Relaxed point defects in CaAl4S7 (Pmn21)

Each is one defect in a periodic cell, named by the atoms that it adds and removes. Nearby atoms may have rearranged, and its site needn't be the most stable one. Unless it was free, the lattice is the bulk crystal's, which may come from another functional.

One interstitial Ca atom (Al32Ca9S56, charge +2), relaxed in r2SCAN:
97
Lattice="0 -12.5269 0 0 -6.2635 12.1283 -15.1202 0 0" pbc="T T T"
S -11.294 -11.384 0.085
S -3.842 -11.379 0.098
S -11.288 -5.08 0.106
S -3.854 -5.075 0.118
S -13.338 -1.714 0.137
S -1.801 -1.714 0.147
S -13.343 -7.947 0.166
S -1.799 -7.948 0.175
S -7.572 -5.089 0.154
S -7.57 -11.137 0.271
Ca -0.012 -12.023 0.983
Ca -0.013 -5.762 1.01
Al -13.324 -2.2 2.33
Al -1.814 -2.198 2.341
Al -11.378 -11.54 2.375
Al -3.76 -11.537 2.389
Al -13.309 -8.447 2.355
Al -1.831 -8.442 2.366
Al -11.351 -5.224 2.418
Al -3.787 -5.221 2.431
S -13.322 -10.613 2.896
S -1.817 -10.608 2.909
S -13.335 -4.358 2.896
S -1.803 -4.356 2.908
S -11.432 -13.706 3.117
S -3.707 -13.704 3.129
S -9.347 -10.924 3.078
S -5.791 -10.918 3.088
S -0.006 -13.713 3.173
S -0.006 -7.456 3.201
S -11.408 -7.406 3.151
S -3.731 -7.402 3.167
S -9.368 -4.531 3.166
S -5.77 -4.526 3.176
Ca -7.567 -6.694 3.825
Ca -7.567 -13.207 3.885
Al -9.469 -10.457 5.212
Al -5.676 -10.452 5.223
Al -11.37 -13.636 5.415
Al -3.776 -13.63 5.427
Al -11.405 -7.293 5.444
Al -9.378 -4.117 5.374
Al -5.766 -4.114 5.386
Al -3.742 -7.288 5.461
S -9.386 -8.292 5.829
S -5.761 -8.288 5.843
S -9.357 -14.474 5.894
S -5.788 -14.472 5.907
S -11.283 -11.444 6.133
S -7.574 -11.402 6.096
S -3.864 -11.439 6.147
S -13.339 -14.276 6.211
S -1.809 -14.271 6.221
S -13.349 -7.988 6.216
S -1.797 -7.985 6.225
S -11.236 -5.155 6.201
S -7.573 -5.182 6.171
S -3.908 -5.15 6.214
Ca -0.013 -12.05 7.005
Ca -0.01 -5.737 7.055
Ca -7.582 -9.321 7.761
Al -13.314 -14.714 8.41
Al -1.828 -14.707 8.42
Al -11.386 -11.518 8.43
Al -3.757 -11.51 8.444
Al -13.317 -8.432 8.412
Al -1.825 -8.429 8.422
Al -11.33 -5.222 8.509
Al -3.807 -5.216 8.522
S -13.331 -10.604 8.93
S -1.811 -10.601 8.942
S -13.316 -16.872 8.967
S -1.821 -16.867 8.975
S -11.42 -13.662 9.203
S -3.722 -13.655 9.218
S -0.008 -13.696 9.233
S -11.403 -7.415 9.193
S -3.736 -7.408 9.208
S -0.008 -7.427 9.25
S -9.358 -17.04 9.287
S -5.775 -17.025 9.299
S -9.384 -10.842 9.271
S -5.758 -10.824 9.279
Ca -7.562 -13.153 10.18
Ca -7.559 -6.508 10.375
Al -9.434 -16.539 11.476
Al -5.702 -16.533 11.491
Al -11.394 -13.519 11.506
Al -3.747 -13.514 11.522
Al -9.392 -10.327 11.506
Al -5.75 -10.321 11.517
Al -11.375 -7.295 11.496
Al -3.765 -7.291 11.511
S -9.412 -14.388 12.03
S -5.729 -14.383 12.049
S -9.358 -8.154 11.971
S -5.78 -8.149 11.992

One interstitial Ca atom (Al32Ca9S56, charge +1, atomic moments summing to 0.2 μB), loosely relaxed in r2SCAN:
97
Lattice="0 -12.5269 0 0 -6.2635 12.1283 -15.1202 0 0" pbc="T T T"
S -11.298 -11.373 0.088
S -3.841 -11.371 0.094
S -11.281 -5.092 0.095
S -7.57 -5.051 0.142
S -3.86 -5.09 0.101
S -13.358 -1.694 0.143
S -1.783 -1.695 0.148
S -13.343 -7.946 0.159
S -1.799 -7.945 0.163
S -7.571 -11.181 0.259
Ca -0.011 -12.018 0.994
Ca -0.011 -5.761 1.002
Al -13.31 -8.441 2.347
Al -13.328 -2.191 2.33
Al -1.811 -2.192 2.336
Al -11.373 -11.534 2.374
Al -3.766 -11.533 2.381
Al -1.83 -8.44 2.352
Al -11.348 -5.217 2.398
Al -3.792 -5.215 2.404
S -13.321 -10.604 2.897
S -1.818 -10.603 2.903
S -13.335 -4.352 2.883
S -1.804 -4.353 2.889
S -11.445 -13.697 3.127
S -3.695 -13.696 3.132
S -9.349 -10.925 3.091
S -5.79 -10.924 3.095
S -11.423 -7.395 3.141
S -3.718 -7.393 3.146
S -0.009 -13.711 3.186
S -0.009 -7.454 3.193
S -9.37 -4.538 3.169
S -5.77 -4.536 3.173
Ca -7.569 -6.7 3.847
Ca -7.57 -13.177 3.91
Al -9.454 -10.449 5.231
Al -5.688 -10.448 5.235
Al -11.369 -13.625 5.422
Al -3.773 -13.623 5.427
Al -11.4 -7.288 5.435
Al -3.742 -7.286 5.44
Al -9.378 -4.117 5.376
Al -5.764 -4.116 5.38
S -9.391 -8.278 5.789
S -5.751 -8.276 5.794
S -9.361 -14.473 5.896
S -5.781 -14.472 5.9
S -11.28 -11.44 6.143
S -7.571 -11.377 6.118
S -3.863 -11.439 6.149
S -13.337 -14.274 6.217
S -1.806 -14.272 6.221
S -13.341 -7.986 6.221
S -1.801 -7.986 6.225
S -11.24 -5.153 6.202
S -7.571 -5.168 6.172
S -3.902 -5.151 6.207
Ca -0.011 -12.058 7.023
Ca -0.011 -5.756 7.061
Ca -7.574 -9.169 7.838
Al -13.312 -14.728 8.414
Al -1.83 -14.727 8.418
Al -11.381 -11.527 8.443
Al -3.76 -11.525 8.449
Al -13.307 -8.438 8.419
Al -1.834 -8.437 8.424
Al -11.321 -5.229 8.515
Al -3.818 -5.227 8.521
S -13.335 -10.613 8.93
S -1.806 -10.613 8.934
S -13.323 -16.889 8.956
S -1.815 -16.888 8.96
S -11.427 -13.676 9.206
S -3.715 -13.675 9.212
S -0.01 -13.719 9.235
S -11.408 -7.42 9.214
S -3.732 -7.417 9.222
S -0.009 -7.445 9.248
S -9.373 -17.006 9.273
S -5.764 -17.001 9.278
S -9.393 -10.858 9.266
S -5.748 -10.854 9.269
Ca -7.568 -13.122 10.189
Ca -7.566 -6.628 10.3
Al -9.411 -16.563 11.467
Al -5.729 -16.561 11.473
Al -11.379 -13.529 11.509
Al -3.763 -13.526 11.515
Al -9.389 -10.293 11.477
Al -5.751 -10.291 11.481
Al -11.376 -7.293 11.519
Al -3.765 -7.293 11.527
S -9.403 -14.405 12.034
S -5.738 -14.404 12.041
S -9.411 -8.163 12.087
S -5.731 -8.161 12.093

One interstitial Al atom (Al33Ca8S56, charge +3), loosely relaxed in r2SCAN:
97
Lattice="0 -12.5269 0 0 -6.2635 12.1283 -15.1202 0 0" pbc="T T T"
S -11.283 -5.089 0.124
S -3.836 -5.089 0.123
S -11.261 -11.312 0.188
S -3.858 -11.311 0.187
S -13.316 -7.957 0.224
S -1.801 -7.957 0.225
S -13.343 -1.66 0.202
S -1.775 -1.66 0.202
S -7.559 -11.234 0.312
Ca 0.001 -5.74 1.038
Ca 0.001 -11.989 1.061
Ca -7.556 -6.86 1.839
Al -13.312 -8.445 2.417
Al -1.807 -8.445 2.418
Al -11.352 -5.226 2.426
Al -3.766 -5.226 2.425
Al -13.306 -2.152 2.388
Al -1.812 -2.151 2.389
Al -11.341 -11.47 2.49
Al -3.778 -11.472 2.49
S -13.297 -4.322 2.95
S -1.821 -4.323 2.949
S -13.318 -10.596 2.987
S -1.803 -10.596 2.987
S -9.291 -4.686 3.117
S -5.828 -4.685 3.117
S -11.398 -13.66 3.166
S -3.721 -13.662 3.167
S 0.001 -13.695 3.249
S -9.334 -10.785 3.246
S -5.785 -10.787 3.246
S -11.389 -7.414 3.192
S -3.731 -7.414 3.192
S 0.001 -7.419 3.242
Ca -7.561 -13.112 3.909
Al -9.445 -4.155 5.268
Al -5.676 -4.155 5.269
Al -9.369 -10.549 5.44
Al -5.752 -10.549 5.44
Al -11.356 -13.645 5.46
Al -3.765 -13.644 5.461
Al -11.443 -7.255 5.457
Al -3.679 -7.254 5.457
S -9.332 -14.548 5.855
S -5.789 -14.548 5.855
Al -7.561 -7.244 5.961
S -9.445 -8.326 6.15
S -5.676 -8.327 6.149
S -11.267 -11.467 6.208
S -3.853 -11.466 6.207
S -11.216 -5.158 6.238
S -3.904 -5.157 6.238
S -13.316 -14.296 6.252
S -1.804 -14.296 6.252
S -7.561 -11.515 6.29
S -13.325 -8.019 6.269
S -1.796 -8.017 6.269
S -7.56 -5.094 6.298
Ca 0.001 -12.057 7.037
Ca 0 -5.753 7.1
Al -13.304 -14.719 8.453
Al -1.815 -14.719 8.454
Al -11.381 -11.504 8.515
Al -3.738 -11.503 8.514
Al -13.304 -8.443 8.486
Al -1.816 -8.443 8.486
Al -11.321 -5.22 8.585
Al -3.8 -5.22 8.585
S -13.31 -16.879 9.001
S -1.81 -16.879 9
S -13.348 -10.617 8.98
S -1.771 -10.617 8.979
S -11.402 -13.675 9.247
S -3.718 -13.674 9.248
S -9.417 -10.709 9.213
S -5.702 -10.709 9.215
S -9.326 -17.08 9.332
S -5.793 -17.079 9.333
S 0.001 -13.706 9.271
S -11.412 -7.394 9.274
S -3.708 -7.394 9.276
S 0 -7.428 9.29
Ca -7.56 -12.864 9.786
Ca -7.56 -6.73 10.363
Al -9.49 -10.241 11.395
Al -5.629 -10.239 11.396
Al -9.374 -16.577 11.518
Al -5.745 -16.576 11.519
Al -11.387 -13.517 11.535
Al -3.73 -13.517 11.535
Al -11.383 -7.226 11.577
Al -3.736 -7.227 11.58
S -9.33 -14.356 11.977
S -5.788 -14.354 11.976
S -7.559 -11.216 12.075
S -9.402 -8.138 12.09
S -5.717 -8.137 12.091

One interstitial Al atom (Al33Ca8S56, charge +2, atomic moments summing to 0.4 μB), relaxed in r2SCAN:
97
Lattice="0 -12.5269 0 0 -6.2635 12.1283 -15.1202 0 0" pbc="T T T"
S -11.281 -5.093 0.142
S -3.838 -5.092 0.142
S -11.255 -11.32 0.192
S -3.865 -11.32 0.192
S -13.31 -7.957 0.236
S -1.809 -7.957 0.236
S -13.336 -1.656 0.205
S -1.783 -1.656 0.205
S -7.56 -11.28 0.273
Ca 0 -5.749 1.043
Ca 0 -11.988 1.068
Ca -7.559 -6.858 1.986
Al -13.3 -8.435 2.434
Al -1.819 -8.435 2.434
Al -13.301 -2.152 2.392
Al -1.818 -2.152 2.392
Al -11.334 -11.472 2.499
Al -3.786 -11.472 2.499
Al -11.348 -5.215 2.451
Al -3.771 -5.215 2.451
S -13.311 -4.323 2.943
S -1.808 -4.323 2.943
S -13.315 -10.593 2.984
S -1.805 -10.593 2.984
S -9.312 -4.606 3.114
S -5.808 -4.607 3.114
S -11.398 -13.662 3.177
S -3.721 -13.662 3.177
S 0.001 -13.697 3.246
S -11.381 -7.404 3.205
S -3.738 -7.405 3.205
S 0 -7.417 3.249
S -9.343 -10.775 3.256
S -5.777 -10.777 3.256
Ca -7.561 -13.08 3.967
Al -7.56 -7.262 5.281
Al -9.393 -4.169 5.3
Al -5.727 -4.169 5.3
Al -11.339 -13.646 5.475
Al -3.781 -13.646 5.476
Al -9.374 -10.476 5.459
Al -5.746 -10.476 5.459
Al -11.371 -7.301 5.491
Al -3.749 -7.301 5.491
S -9.328 -14.549 5.886
S -5.793 -14.549 5.886
S -11.256 -11.472 6.219
S -3.864 -11.471 6.219
S -9.409 -8.304 6.197
S -5.711 -8.304 6.197
S -11.215 -5.162 6.218
S -7.56 -5.199 6.246
S -3.905 -5.161 6.218
S -13.314 -14.286 6.259
S -1.806 -14.285 6.259
S -7.56 -11.476 6.282
S -13.31 -8.007 6.265
S -1.81 -8.006 6.265
Ca 0 -12.056 7.053
Ca 0 -5.768 7.084
Al -13.301 -14.722 8.456
Al -1.818 -14.723 8.456
Al -11.37 -11.509 8.52
Al -3.75 -11.509 8.519
Al -13.3 -8.443 8.472
Al -1.82 -8.442 8.472
Al -11.316 -5.22 8.55
Al -3.803 -5.22 8.55
S -13.311 -16.885 8.987
S -1.809 -16.885 8.987
S -13.339 -10.614 8.983
S -1.78 -10.614 8.982
S -9.404 -10.743 9.239
S -5.715 -10.743 9.239
S -9.342 -17.054 9.325
S -5.778 -17.054 9.325
S -11.406 -13.679 9.26
S -3.713 -13.679 9.261
S 0 -13.715 9.277
S -11.418 -7.387 9.274
S -3.701 -7.387 9.274
S 0 -7.436 9.282
Ca -7.559 -12.9 9.85
Ca -7.56 -6.723 10.235
Al -9.473 -10.26 11.418
Al -5.646 -10.26 11.418
Al -9.37 -16.582 11.518
Al -5.75 -16.582 11.518
Al -11.375 -13.519 11.55
Al -3.745 -13.519 11.55
Al -11.37 -7.231 11.574
Al -3.749 -7.231 11.574
S -9.327 -14.366 12.002
S -5.792 -14.366 12.002
S -7.56 -11.246 12.123
S -9.384 -8.139 12.055
S -5.736 -8.139 12.055

S in place of one Ca atom (Al32Ca7S57, charge +2), loosely relaxed in r2SCAN:
96
Lattice="0 -12.5269 0 0 -6.2635 12.1283 -15.1202 0 0" pbc="T T T"
S -11.287 -11.312 0.117
S -3.838 -11.3 0.118
S -13.312 -8.058 0.097
S -1.798 -8.058 0.081
S -3.823 -5.153 0.101
S -11.292 -5.149 0.105
S -7.561 -11.344 0.171
S -7.556 -5.016 0.15
S -13.451 -1.474 0.242
S -1.657 -1.409 0.298
Ca -15.097 -5.875 0.807
S -0.087 -12.205 1.623
Al -13.327 -8.473 2.277
Al -1.777 -8.464 2.255
Al -13.164 -2.203 2.322
Al -3.84 -11.564 2.376
Al -11.314 -11.539 2.382
Al -11.348 -5.279 2.402
Al -3.776 -5.3 2.396
Al -1.955 -2.216 2.373
S -1.76 -4.351 2.805
S -13.363 -4.332 2.814
S -13.395 -10.703 2.927
S -1.726 -10.738 2.899
S -11.474 -7.458 3.144
S -3.643 -7.485 3.133
S 0 -7.471 3.123
S -11.378 -13.681 3.166
S -3.76 -13.698 3.172
S -0.008 -13.573 3.181
S -9.394 -10.804 3.198
S -5.74 -10.807 3.198
S -9.388 -4.606 3.185
S -5.733 -4.632 3.186
Ca -7.581 -13.057 4.043
Ca -7.576 -6.807 4.016
Al -9.393 -10.358 5.405
Al -5.742 -10.361 5.407
Al -9.392 -4.126 5.383
Al -5.737 -4.134 5.381
Al -11.343 -13.575 5.497
Al -3.792 -13.579 5.506
Al -11.37 -7.33 5.462
Al -3.753 -7.338 5.455
S -9.367 -14.484 5.926
S -5.768 -14.49 5.922
S -9.376 -8.196 5.923
S -5.75 -8.196 5.913
S -13.359 -14.22 6.178
S -1.77 -14.218 6.174
S -11.28 -11.394 6.188
S -7.567 -11.368 6.215
S -3.851 -11.395 6.182
S -13.348 -8.007 6.22
S -1.774 -8.009 6.215
S -11.283 -5.15 6.168
S -3.842 -5.157 6.162
S -7.565 -5.119 6.202
Ca -15.107 -11.96 7.137
Ca -15.112 -5.76 7.103
Al -13.31 -14.707 8.389
Al -1.807 -14.705 8.384
Al -1.794 -8.451 8.412
Al -13.315 -8.448 8.42
Al -11.334 -11.482 8.499
Al -3.785 -11.478 8.493
Al -11.337 -5.222 8.473
Al -3.78 -5.224 8.465
S -13.317 -16.858 8.94
S -1.803 -16.858 8.933
S -13.314 -10.599 9.005
S -1.801 -10.602 8.996
S -11.423 -13.667 9.179
S -3.698 -13.666 9.169
S 0 -13.704 9.24
S -11.447 -7.397 9.224
S -3.658 -7.397 9.227
S -9.352 -17.121 9.262
S -5.767 -17.134 9.257
S -9.369 -10.779 9.263
S -5.747 -10.774 9.261
S 0.001 -7.454 9.275
Ca -7.565 -12.969 10.072
Ca -7.573 -6.78 10.122
Al -9.362 -16.593 11.44
Al -5.772 -16.589 11.43
Al -11.34 -13.586 11.482
Al -3.776 -13.587 11.469
Al -9.411 -10.327 11.459
Al -5.704 -10.33 11.457
Al -11.389 -7.196 11.496
Al -3.74 -7.171 11.488
S -9.344 -14.427 11.965
S -5.772 -14.425 11.955
S -9.464 -8.169 12.052
S -5.637 -8.171 12.064

S in place of one Ca atom (Al32Ca7S57, charge -2), relaxed in r2SCAN:
96
Lattice="0 -12.5269 0 0 -6.2635 12.1283 -15.1202 0 0" pbc="T T T"
S -11.328 -11.473 0.122
S -7.554 -11.411 0.133
S -3.822 -11.436 0.145
S -11.176 -5.194 0.106
S -3.892 -5.166 0.143
S -1.944 -2.106 0.106
S -13.339 -7.977 0.209
S -1.79 -7.958 0.204
S -7.553 -5.13 0.162
Ca -0.032 -5.67 1.062
S -14.582 -12.603 1.526
Al -13.364 -1.917 1.936
Al -1.923 -2.135 2.306
Al -11.38 -11.448 2.449
Al -13.282 -8.372 2.419
Al -1.823 -8.436 2.405
Al -3.802 -5.182 2.448
Al -11.421 -5.009 2.384
Al -3.784 -11.418 2.46
S -13.404 -4.086 2.78
S -1.862 -4.271 3.011
S -11.496 -13.63 3.086
S -3.804 -13.624 3.129
S -9.302 -10.903 3.141
S -11.47 -7.153 3.129
S -9.39 -4.394 3.137
S -5.814 -10.796 3.167
S -1.946 -10.483 3.179
S -0.016 -7.37 3.207
S -3.72 -7.343 3.151
S -5.801 -4.51 3.184
S -0.151 -13.582 3.253
S -12.952 -10.279 3.43
Ca -7.561 -13.017 4.005
Ca -7.641 -6.694 3.952
Al -9.403 -10.36 5.302
Al -9.407 -4.019 5.336
Al -11.397 -13.554 5.369
Al -3.811 -13.533 5.422
Al -5.785 -10.319 5.351
Al -3.8 -7.281 5.438
Al -11.385 -7.243 5.402
Al -5.772 -4.067 5.379
S -9.402 -8.182 5.809
S -9.399 -14.401 5.902
S -5.781 -14.439 5.944
S -5.8 -8.152 5.89
S -13.344 -14.233 6.209
S -1.829 -14.196 6.191
S -11.233 -11.42 6.187
S -3.931 -11.381 6.188
S -7.585 -11.321 6.201
S -13.337 -7.893 6.243
S -1.824 -7.923 6.235
S -11.257 -5.071 6.152
S -7.609 -5.058 6.18
S -3.912 -5.116 6.185
Ca -15.101 -12.018 6.976
Ca -15.113 -5.778 7.089
Al -13.299 -14.713 8.401
Al -1.823 -14.698 8.386
Al -13.272 -8.43 8.431
Al -1.811 -8.436 8.419
Al -11.318 -5.216 8.444
Al -11.312 -11.545 8.479
Al -3.807 -11.511 8.48
Al -3.782 -5.24 8.482
S -13.306 -16.875 8.929
S -1.8 -16.861 8.907
S -13.303 -10.627 8.862
S -1.812 -10.619 8.893
S -11.341 -7.391 9.102
S -3.689 -13.675 9.231
S -0.003 -13.698 9.202
S -9.324 -10.899 9.238
S -3.692 -7.401 9.22
S -9.354 -17.09 9.272
S -5.748 -17.083 9.265
S -11.433 -13.702 9.252
S -5.787 -10.879 9.266
S -15.109 -7.469 9.267
Ca -7.513 -6.772 10.024
Ca -7.577 -13.105 10.145
Al -9.354 -10.369 11.419
Al -11.261 -7.38 11.42
Al -9.426 -16.706 11.486
Al -5.708 -16.68 11.479
Al -5.743 -10.373 11.452
Al -3.747 -7.366 11.546
Al -11.352 -13.62 11.577
Al -3.76 -13.595 11.551
S -9.218 -8.187 11.848
S -12.897 -8.669 11.936
S -5.784 -8.2 11.927
S -9.374 -14.544 12.03
S -5.746 -14.506 11.999

S in place of one Ca atom (Al32Ca7S57, charge -4), loosely relaxed in r2SCAN:
96
Lattice="0 -12.5269 0 0 -6.2635 12.1283 -15.1202 0 0" pbc="T T T"
S -11.307 -11.442 0.135
S -7.561 -11.426 0.145
S -3.816 -11.443 0.137
S -11.158 -5.19 0.121
S -3.967 -5.192 0.122
S -12.803 -2.408 0.076
S -2.323 -2.41 0.077
S -13.334 -7.925 0.205
S -1.79 -7.926 0.205
S -7.562 -5.097 0.171
S -0.004 -12.96 1.036
Ca -0.003 -5.499 1.159
Al -13.665 -1.734 2.139
Al -1.461 -1.735 2.14
Al -13.311 -8.36 2.413
Al -1.813 -8.361 2.414
Al -3.692 -5.05 2.401
Al -11.433 -5.049 2.4
Al -11.401 -11.408 2.455
Al -3.721 -11.409 2.456
S -13.35 -4.124 2.862
S -1.775 -4.125 2.864
S -11.551 -13.568 3.08
S -3.574 -13.569 3.082
S -9.35 -10.786 3.15
S -5.773 -10.787 3.151
S -13.168 -10.384 3.227
S -1.954 -10.386 3.227
S -0.002 -7.327 3.22
S -11.445 -7.227 3.153
S -3.679 -7.229 3.152
S -9.374 -4.485 3.151
S -5.75 -4.487 3.152
S -0.002 -14.127 3.934
Ca -7.561 -12.935 3.891
Ca -7.562 -6.678 3.955
Al -11.289 -13.525 5.335
Al -3.833 -13.526 5.337
Al -9.397 -10.325 5.335
Al -5.725 -10.324 5.336
Al -9.37 -4.02 5.328
Al -5.753 -4.021 5.328
Al -11.365 -7.225 5.431
Al -3.758 -7.225 5.431
S -9.281 -14.374 5.785
S -5.843 -14.375 5.785
S -9.372 -8.154 5.857
S -5.751 -8.153 5.857
Ca -0.002 -12.695 6.147
S -11.226 -11.404 6.206
S -3.897 -11.405 6.205
S -7.561 -11.3 6.157
S -11.206 -5.069 6.193
S -3.918 -5.07 6.193
S -7.562 -5.04 6.177
S -13.017 -14.522 6.259
S -2.105 -14.524 6.259
S -13.306 -7.876 6.285
S -1.816 -7.875 6.285
Ca -0.001 -5.77 7.155
Al -13.249 -14.716 8.456
Al -1.873 -14.717 8.457
Al -11.322 -11.499 8.519
Al -3.8 -11.5 8.519
Al -13.283 -8.442 8.48
Al -1.839 -8.442 8.48
Al -11.33 -5.209 8.488
Al -3.793 -5.21 8.489
S -0.001 -13.613 8.943
S -13.305 -16.869 9.019
S -1.817 -16.87 9.019
S -13.266 -10.597 8.961
S -1.857 -10.598 8.96
S -9.303 -10.895 9.245
S -5.819 -10.898 9.245
S -11.368 -7.366 9.176
S -3.754 -7.367 9.176
S -9.362 -17.038 9.28
S -5.762 -17.04 9.279
S -11.398 -13.671 9.286
S -3.724 -13.672 9.286
S -0.001 -7.477 9.313
Ca -7.562 -6.744 9.985
Ca -7.563 -13.091 10.19
Al -9.361 -10.342 11.424
Al -5.762 -10.343 11.424
Al -9.415 -16.693 11.503
Al -5.708 -16.694 11.502
Al -11.287 -7.375 11.505
Al -3.836 -7.376 11.504
Al -11.338 -13.599 11.596
Al -3.786 -13.6 11.595
S -9.211 -8.16 11.831
S -5.913 -8.16 11.829
S -9.359 -14.534 12.049
S -5.765 -14.536 12.047

S in place of one Ca atom (Al32Ca7S57, charge +1, atomic moments summing to 0.7 μB), loosely relaxed in r2SCAN:
96
Lattice="0 -12.5269 0 0 -6.2635 12.1283 -15.1202 0 0" pbc="T T T"
S -3.813 -11.451 0.094
S -11.287 -11.354 0.141
S -1.749 -8.037 0.112
S -3.851 -5.186 0.11
S -11.276 -5.111 0.128
S -1.865 -1.952 0.051
S -13.357 -1.73 0.053
S -7.554 -11.368 0.159
S -13.302 -7.996 0.177
S -7.572 -5.095 0.163
Ca -15.039 -5.748 0.903
S -0.517 -11.92 1.786
Al -1.968 -2.273 2.225
Al -13.217 -2.082 2.187
Al -3.893 -11.627 2.344
Al -1.726 -8.378 2.285
Al -11.277 -11.437 2.42
Al -13.232 -8.374 2.37
Al -3.768 -5.315 2.401
Al -11.35 -5.108 2.431
S -1.781 -4.377 2.882
S -13.363 -4.193 2.885
S -1.787 -10.711 2.986
S -3.747 -13.735 3.132
S -0.132 -13.535 3.06
S -3.638 -7.508 3.128
S -11.446 -13.596 3.152
S -9.304 -10.791 3.203
S -5.755 -10.825 3.179
S -13.144 -10.455 3.198
S -15.085 -7.407 3.178
S -11.408 -7.275 3.174
S -5.74 -4.656 3.175
S -9.362 -4.455 3.18
Ca -7.592 -13.052 4.037
Ca -7.633 -6.764 3.99
Al -5.74 -10.371 5.39
Al -9.364 -10.339 5.403
Al -3.756 -7.345 5.448
Al -9.377 -4.058 5.387
Al -5.73 -4.143 5.362
Al -3.774 -13.603 5.47
Al -11.361 -13.538 5.47
Al -11.338 -7.266 5.482
S -5.758 -14.497 5.891
S -9.377 -14.423 5.936
S -9.358 -8.175 5.932
S -5.764 -8.198 5.867
S -13.351 -14.19 6.207
S -1.767 -14.228 6.185
S -11.245 -11.373 6.201
S -7.552 -11.366 6.223
S -3.857 -11.42 6.168
S -13.314 -7.962 6.221
S -1.779 -8.035 6.186
S -3.843 -5.166 6.154
S -11.248 -5.097 6.191
S -7.569 -5.095 6.197
Ca -15.113 -5.766 7.085
Ca -15.097 -11.987 7.151
Al -13.295 -14.704 8.408
Al -1.799 -14.733 8.386
Al -1.804 -8.47 8.389
Al -13.289 -8.428 8.423
Al -11.317 -11.487 8.508
Al -3.787 -11.526 8.486
Al -3.782 -5.255 8.459
Al -11.325 -5.206 8.495
S -13.317 -16.86 8.937
S -1.803 -16.889 8.927
S -13.299 -10.592 8.978
S -1.81 -10.626 8.966
S -11.421 -13.661 9.228
S -3.682 -13.705 9.188
S -0.009 -7.462 9.238
S -11.405 -7.383 9.205
S -3.703 -7.44 9.151
S -9.351 -17.067 9.277
S -5.76 -17.142 9.25
S 0 -13.728 9.257
S -5.765 -10.875 9.255
S -9.342 -10.819 9.271
Ca -7.581 -13.054 10.108
Ca -7.612 -6.782 10.085
Al -5.728 -16.661 11.437
Al -5.744 -10.392 11.446
Al -3.789 -7.369 11.441
Al -9.383 -16.613 11.476
Al -11.333 -13.559 11.538
Al -3.75 -13.618 11.49
Al -9.387 -10.332 11.461
Al -11.379 -7.275 11.512
S -5.725 -14.5 11.985
S -9.352 -14.446 12.022
S -9.39 -8.168 12.003
S -5.772 -8.218 11.956

S in place of one Ca atom (Al32Ca7S57, charge -1, atomic moments summing to 0.7 μB), loosely relaxed in r2SCAN:
96
Lattice="0 -12.5269 0 0 -6.2635 12.1283 -15.1202 0 0" pbc="T T T"
S -1.899 -1.97 0.016
S -11.339 -11.477 0.134
S -7.576 -11.389 0.142
S -3.845 -11.402 0.127
S -11.212 -5.179 0.119
S -3.886 -5.137 0.128
S -13.347 -7.977 0.197
S -1.793 -7.947 0.2
S -7.56 -5.116 0.16
Ca -15.118 -5.702 1.028
S -14.435 -12.425 1.563
Al -13.236 -2.088 2.115
Al -1.961 -2.144 2.183
Al -11.354 -11.472 2.443
Al -3.791 -11.405 2.435
Al -13.31 -8.395 2.397
Al -1.83 -8.433 2.395
Al -11.352 -5.156 2.416
Al -3.794 -5.17 2.43
S -13.315 -4.231 2.891
S -1.825 -4.242 2.936
S -0.024 -13.671 3.043
S -11.418 -13.652 3.119
S -3.743 -13.608 3.113
S -11.429 -7.317 3.143
S -9.338 -10.831 3.164
S -5.815 -10.808 3.176
S -1.942 -10.489 3.16
S -13.151 -10.443 3.246
S -0.014 -7.379 3.204
S -3.705 -7.323 3.152
S -9.353 -4.502 3.169
S -5.785 -4.5 3.175
Ca -7.569 -13.005 4.004
Ca -7.569 -6.731 4.003
Al -11.369 -13.557 5.422
Al -3.781 -13.529 5.419
Al -9.383 -10.344 5.351
Al -5.767 -10.329 5.361
Al -11.357 -7.272 5.433
Al -3.787 -7.273 5.442
Al -9.388 -4.06 5.361
Al -5.755 -4.056 5.37
S -9.381 -14.43 5.917
S -5.761 -14.423 5.912
S -9.371 -8.177 5.886
S -5.776 -8.163 5.905
S -13.354 -14.191 6.196
S -1.794 -14.179 6.182
S -11.239 -11.399 6.182
S -3.904 -11.377 6.185
S -7.573 -11.334 6.21
S -13.331 -7.941 6.206
S -1.815 -7.934 6.226
S -11.257 -5.1 6.161
S -7.572 -5.059 6.205
S -3.891 -5.102 6.171
Ca -0.014 -11.972 7.068
Ca -0.009 -5.773 7.062
Al -13.317 -14.7 8.388
Al -1.826 -14.692 8.382
Al -13.304 -8.435 8.396
Al -1.835 -8.418 8.417
Al -11.325 -11.521 8.479
Al -3.814 -11.503 8.481
Al -11.343 -5.224 8.457
Al -3.802 -5.212 8.471
S -13.328 -16.864 8.909
S -1.812 -16.853 8.901
S -13.312 -10.612 8.905
S -1.832 -10.593 8.931
S -11.405 -7.401 9.142
S -11.446 -13.684 9.229
S -3.692 -13.667 9.227
S -0.011 -13.699 9.225
S -9.34 -10.879 9.245
S 0 -7.453 9.241
S -3.726 -7.38 9.19
S -9.377 -17.101 9.269
S -5.772 -17.072 9.264
S -5.793 -10.861 9.259
Ca -7.548 -6.768 10.047
Ca -7.568 -13.085 10.131
Al -9.367 -10.373 11.43
Al -5.752 -10.358 11.446
Al -9.438 -16.691 11.474
Al -5.736 -16.648 11.472
Al -11.367 -13.605 11.547
Al -3.765 -13.577 11.547
Al -11.342 -7.389 11.451
Al -3.78 -7.319 11.505
S -9.307 -8.195 11.896
S -5.793 -8.185 11.937
S -9.395 -14.526 12.009
S -5.754 -14.477 12.003
S -13.097 -8.552 12.048
